Relaxed surfaces of VMg7O8 (Fm-3m)

Miller indices refer to the conventional cell with roughly a = 8.4 Å. A slab's termination, or an adsorbate's site, needn't be the most stable one. Unless it was free, the lattice is the bulk crystal's, which may come from another functional.

A (100) slab (28 Mg, 32 O and 4 V atoms), relaxed in r2SCAN with the first 32 atoms held:
64
Lattice="5.9698 0 0 0 5.9698 0 0 0 29.3647" pbc="T T F"
O 2.985 0 11.531
Mg 1.492 1.492 11.531
Mg 4.477 1.492 11.531
O 0 2.985 11.531
O 2.985 2.985 11.501
Mg 1.492 4.477 11.531
Mg 4.477 4.477 11.531
O 0 0 11.562
Mg 0 0 13.642
Mg 2.985 0 13.642
O 1.471 1.471 13.642
O 4.499 1.471 13.642
Mg 0 2.985 13.642
V 2.985 2.985 13.642
O 1.471 4.499 13.642
O 4.499 4.499 13.642
O 0 0 15.723
O 2.985 0 15.753
Mg 1.492 1.492 15.753
Mg 4.477 1.492 15.753
O 0 2.985 15.753
O 2.985 2.985 15.783
Mg 1.492 4.477 15.753
Mg 4.477 4.477 15.753
V 0 0 17.863
Mg 2.985 0 17.863
O 1.514 1.514 17.863
O 4.456 1.514 17.863
Mg 0 2.985 17.863
Mg 2.985 2.985 17.863
O 1.514 4.456 17.863
O 4.456 4.456 17.863
O 0 0 7.243
O 2.985 0 7.311
Mg 1.494 1.494 7.341
Mg 4.476 1.494 7.341
O 0 2.985 7.311
O 2.985 2.985 7.287
Mg 1.494 4.476 7.341
Mg 4.476 4.476 7.341
V 0 0 9.411
Mg 2.985 0 9.422
O 1.514 1.514 9.427
O 4.456 1.514 9.427
Mg 0 2.985 9.422
Mg 2.985 2.985 9.413
O 1.514 4.456 9.427
O 4.456 4.456 9.427
O 0 0 19.99
O 2.985 0 19.961
Mg 1.491 1.491 19.978
Mg 4.479 1.491 19.978
O 0 2.985 19.961
O 2.985 2.985 19.977
Mg 1.491 4.479 19.978
Mg 4.479 4.479 19.978
Mg 2.985 0 22.042
Mg 0 2.985 22.042
Mg 0 0 22.056
O 1.466 1.466 22.088
O 4.503 1.466 22.088
V 2.985 2.985 22.101
O 1.466 4.503 22.088
O 4.503 4.503 22.088

A (100) slab (28 Mg, 32 O and 4 V atoms), relaxed in r2SCAN:
64
Lattice="5.9698 0 0 0 5.9698 0 0 0 31.4452" pbc="T T F"
Mg 1.476 1.957 7.108
Mg 4.493 4.013 7.108
O 0 2.985 7.313
O 2.985 2.985 7.293
V 0 0 9.321
O 1.493 1.443 9.342
Mg 0 2.985 9.265
Mg 2.985 2.985 9.253
O 4.477 4.527 9.342
Mg 2.985 0 9.471
O 4.501 1.413 9.506
O 1.468 4.557 9.506
O 0 0 11.521
O 2.985 0 11.549
Mg 1.486 1.503 11.483
Mg 4.485 1.499 11.502
O 0 2.985 11.516
O 2.985 2.985 11.468
Mg 1.485 4.47 11.502
Mg 4.483 4.466 11.483
Mg 0 0 13.603
Mg 2.985 0 13.608
O 1.479 1.483 13.619
O 4.491 1.483 13.626
Mg 0 2.985 13.608
V 2.985 2.985 13.604
O 1.479 4.487 13.626
O 4.491 4.487 13.619
O 0 0 15.698
O 2.985 0 15.72
Mg 1.493 1.493 15.721
Mg 4.477 1.492 15.724
O 0 2.985 15.724
O 2.985 2.985 15.746
Mg 1.492 4.477 15.724
Mg 4.477 4.477 15.721
V 0 0 17.84
Mg 2.985 0 17.837
O 1.506 1.502 17.819
O 4.464 1.502 17.826
Mg 0 2.985 17.837
Mg 2.985 2.985 17.842
O 1.506 4.468 17.826
O 4.464 4.468 17.819
O 2.985 0 19.929
Mg 1.5 1.485 19.942
O 0 2.985 19.896
O 2.985 2.985 19.924
Mg 4.47 4.484 19.942
O 0 0 19.976
Mg 4.471 1.481 19.961
Mg 1.498 4.488 19.961
O 1.516 1.572 21.939
O 4.453 4.398 21.939
Mg 0 2.985 21.974
O 4.478 1.542 22.102
V 2.985 2.985 22.124
O 1.492 4.428 22.102
Mg 0 0 22.192
Mg 2.985 0 22.179
O 2.985 0 24.132
O 0 0 24.151
Mg 4.461 1.028 24.338
Mg 1.508 4.942 24.338

A (210) slab (42 Mg, 48 O and 6 V atoms), relaxed in r2SCAN with the first 32 atoms held:
96
Lattice="8.4426 0 0 4.2213 9.4391 0 0 0 24.9835" pbc="T T F"
O 2.111 2.832 11.069
Mg 4.221 2.832 11.069
O 6.332 2.832 11.069
Mg 8.443 2.832 11.069
O 8.443 7.524 11.056
O 4.221 7.578 11.083
Mg 6.332 7.551 11.069
Mg 10.553 7.551 11.069
Mg 0 0 12.013
O 2.08 0 12.013
V 4.221 0 12.013
O 6.362 0 12.013
Mg 2.111 4.72 12.013
O 4.221 4.706 12.04
Mg 6.332 4.72 12.013
O 8.443 4.733 11.986
O 8.443 1.861 12.943
Mg 2.111 1.888 12.957
O 4.221 1.915 12.97
Mg 6.332 1.888 12.957
Mg 4.221 6.607 12.957
O 6.332 6.607 12.957
Mg 8.443 6.607 12.957
O 10.553 6.607 12.957
O 2.141 3.776 13.901
Mg 4.221 3.776 13.901
O 6.302 3.776 13.901
V 8.443 3.776 13.901
O 4.221 8.509 13.874
Mg 6.332 8.495 13.901
O 8.443 8.482 13.928
Mg 10.553 8.495 13.901
O 4.221 0.133 7.298
O 8.443 0.164 7.273
O 6.305 4.856 7.329
O 10.58 4.856 7.329
Mg 2.155 0.169 7.383
Mg 6.287 0.169 7.383
Mg 8.443 4.816 7.376
Mg 4.221 4.91 7.388
V 8.443 1.879 8.186
Mg 4.221 1.845 8.322
O 2.131 1.868 8.314
O 6.311 1.868 8.314
Mg 6.345 6.551 8.331
O 8.443 6.582 8.302
Mg 10.54 6.551 8.331
O 4.221 6.653 8.267
O 4.221 3.73 9.092
Mg 2.11 3.754 9.072
Mg 6.333 3.754 9.072
Mg 4.221 8.484 9.074
O 6.329 8.477 9.094
Mg 8.443 8.459 9.071
O 10.556 8.477 9.094
O 8.443 3.773 9.178
O 4.221 0.941 10.125
O 8.443 0.965 10.127
V 4.221 5.657 10.14
Mg 8.443 5.657 10.149
Mg 2.11 0.957 10.156
Mg 6.333 0.957 10.156
O 6.358 5.661 10.167
O 10.527 5.661 10.167
Mg 4.221 0.946 14.817
Mg 8.443 0.947 14.807
O 2.113 0.953 14.803
O 6.329 0.953 14.803
O 4.221 5.644 14.793
Mg 6.336 5.653 14.804
O 8.443 5.712 14.819
Mg 10.549 5.653 14.804
Mg 2.106 2.842 15.911
O 4.221 2.846 15.885
Mg 6.337 2.842 15.911
O 8.443 2.841 15.885
V 4.221 7.537 15.851
O 6.365 7.574 15.881
Mg 8.443 7.567 15.914
O 10.52 7.574 15.881
O 0 0.001 16.644
Mg 2.097 0.046 16.63
Mg 6.346 0.046 16.63
O 2.114 4.722 16.637
O 6.329 4.722 16.637
Mg 4.221 4.761 16.633
Mg 8.443 4.761 16.628
O 4.221 0.016 16.673
Mg 8.443 1.694 17.594
Mg 6.335 6.416 17.587
Mg 10.55 6.416 17.587
O 2.051 1.73 17.652
V 4.221 1.734 17.681
O 6.392 1.73 17.652
O 4.221 6.449 17.692
O 8.443 6.451 17.67

A (311) slab (56 Mg, 64 O and 8 V atoms, net moment 0.4 μB), relaxed in r2SCAN with the first 56 atoms held:
128
Lattice="10.34 0 0 -3.4467 11.4313 0 0 0 24.7785" pbc="T T F"
Mg 0 0 10.489
Mg 5.17 0 10.489
Mg -0.862 2.858 10.489
Mg 4.308 2.858 10.489
Mg -1.723 5.716 10.489
Mg 3.447 5.716 10.489
Mg -2.585 8.573 10.489
Mg 2.585 8.573 10.489
O 0.849 1.793 11.117
O -0.025 4.691 11.117
O 5.17 4.676 11.126
O -0.874 7.508 11.117
O -1.748 10.407 11.117
O 3.447 10.392 11.126
O 6.019 1.815 11.153
O 4.296 7.531 11.153
Mg 2.585 0.779 11.762
Mg 7.755 0.779 11.762
V 1.723 3.637 11.762
Mg 6.893 3.637 11.762
Mg 0.862 6.495 11.762
Mg 6.032 6.495 11.762
V 0 9.353 11.762
Mg 5.17 9.353 11.762
O 3.471 2.583 12.407
O 8.617 2.598 12.398
O 2.597 5.482 12.407
O 7.767 5.46 12.371
O 1.748 8.299 12.407
O 6.893 8.314 12.398
O 0.874 11.198 12.407
O 6.044 11.175 12.371
Mg 0 1.559 13.035
Mg 5.17 1.559 13.035
Mg -0.862 4.417 13.035
Mg 4.308 4.417 13.035
Mg -1.723 7.274 13.035
Mg 3.447 7.274 13.035
Mg -2.585 10.132 13.035
Mg 2.585 10.132 13.035
O 1.723 0.52 13.671
O 6.869 0.534 13.662
O 0.849 3.374 13.698
O 6.019 3.351 13.662
O 0 6.235 13.671
O 5.145 6.25 13.662
O -0.874 9.089 13.698
O 4.296 9.067 13.662
Mg 2.585 2.338 14.308
Mg 7.755 2.338 14.308
Mg 1.723 5.196 14.308
V 6.893 5.196 14.308
Mg 0.862 8.054 14.308
Mg 6.032 8.054 14.308
Mg 0 10.912 14.308
V 5.17 10.912 14.308
O 7.141 5.275 7.452
O 5.417 10.982 7.452
O 7.867 2.372 7.622
O 6.135 8.085 7.628
Mg 9.533 1.264 7.906
Mg 8.644 4.216 7.906
Mg 7.819 6.98 7.909
Mg 6.926 9.937 7.909
Mg 4.485 1.354 7.989
Mg 3.707 4.24 7.951
Mg 2.761 7.069 7.996
Mg 1.988 9.944 7.951
O -0.002 3.116 8.609
O -1.729 8.833 8.607
O 0.911 0.274 8.661
O 6.036 0.308 8.665
O 5.204 3.08 8.668
O -0.808 5.993 8.657
O 4.319 6.035 8.669
O 3.492 8.789 8.672
V 6.986 2.107 9.07
Mg 6.129 4.963 9.059
V 5.266 7.824 9.071
Mg 4.403 10.684 9.06
Mg 1.65 2.062 9.197
Mg 0.793 4.904 9.197
Mg -0.072 7.783 9.195
Mg -0.93 10.626 9.2
O 3.446 1.039 9.792
O 2.597 3.901 9.764
O 1.723 6.755 9.786
O 0.874 9.617 9.766
O 8.573 1.074 9.916
O 7.739 3.846 9.916
O 6.847 6.793 9.916
O 6.014 9.556 9.916
O 3.45 4.157 14.908
O 1.725 9.872 14.908
O 4.275 1.289 14.967
O 9.491 1.296 14.986
O 8.63 4.163 14.99
O 2.551 7.004 14.967
O 7.769 7.009 14.986
O 6.915 9.871 14.996
Mg 0.923 0.276 15.614
Mg 0.046 3.13 15.616
Mg -0.799 5.994 15.61
Mg -1.677 8.846 15.617
Mg 6.03 0.239 15.669
Mg 5.157 3.129 15.671
Mg 4.304 5.957 15.671
Mg 3.432 8.846 15.674
O 1.727 2.057 16.149
O 6.902 2.079 16.148
O 0.854 4.956 16.15
O 0.004 7.772 16.149
O 5.177 7.797 16.147
O 6.05 4.94 16.162
O -0.868 10.673 16.151
O 4.318 10.653 16.168
V 3.565 1.073 16.835
Mg 7.596 3.828 16.85
Mg 2.517 3.876 16.816
V 1.839 6.788 16.836
Mg 0.794 9.592 16.816
Mg 5.874 9.55 16.846
Mg 8.447 1 16.855
Mg 6.722 6.724 16.855
O 4.019 2.693 17.322
O 3.117 5.69 17.321
O 2.294 8.408 17.324
O 1.394 11.407 17.322

A (110) slab (28 Mg, 32 O and 4 V atoms, net moment 0.2 μB), relaxed in r2SCAN with the first 32 atoms held:
64
Lattice="5.9698 0 0 0 8.4426 0 0 0 25.0285" pbc="T T F"
V 0 0 10.265
Mg 2.985 0 10.265
O 0 2.141 10.265
O 2.985 2.111 10.265
Mg 0 4.221 10.265
Mg 2.985 4.221 10.265
O 0 6.302 10.265
O 2.985 6.332 10.265
O 1.471 4.221 11.736
O 4.499 4.221 11.736
O 1.514 0 11.779
O 4.456 0 11.779
Mg 1.492 2.111 11.757
Mg 4.477 2.111 11.757
Mg 1.492 6.332 11.757
Mg 4.477 6.332 11.757
Mg 0 0 13.25
Mg 2.985 0 13.25
O 0 2.111 13.25
O 2.985 2.08 13.25
Mg 0 4.221 13.25
V 2.985 4.221 13.25
O 0 6.332 13.25
O 2.985 6.362 13.25
O 1.514 0 14.721
O 4.456 0 14.721
Mg 1.492 2.111 14.742
Mg 4.477 2.111 14.742
Mg 1.492 6.332 14.742
Mg 4.477 6.332 14.742
O 1.471 4.221 14.764
O 4.499 4.221 14.764
O 2.985 2.046 7.333
O 0 2.112 7.348
V 2.985 4.221 7.256
O 0 6.331 7.348
O 2.985 6.396 7.333
Mg 0 0 7.417
Mg 2.985 0 7.399
Mg 0 4.221 7.404
O 1.505 0 8.748
O 4.465 0 8.748
Mg 1.503 2.114 8.684
Mg 4.467 2.114 8.684
O 1.508 4.221 8.749
O 4.461 4.221 8.749
Mg 1.503 6.329 8.684
Mg 4.467 6.329 8.684
V 0 0 16.313
Mg 2.985 0 16.287
O 0 2.103 16.27
O 2.985 2.1 16.254
Mg 0 4.221 16.308
Mg 2.985 4.221 16.297
O 0 6.339 16.27
O 2.985 6.343 16.254
O 1.45 0 17.594
O 4.52 0 17.594
Mg 1.5 2.171 17.646
Mg 4.47 2.171 17.646
O 1.494 4.221 17.638
O 4.475 4.221 17.638
Mg 1.5 6.271 17.646
Mg 4.47 6.271 17.646
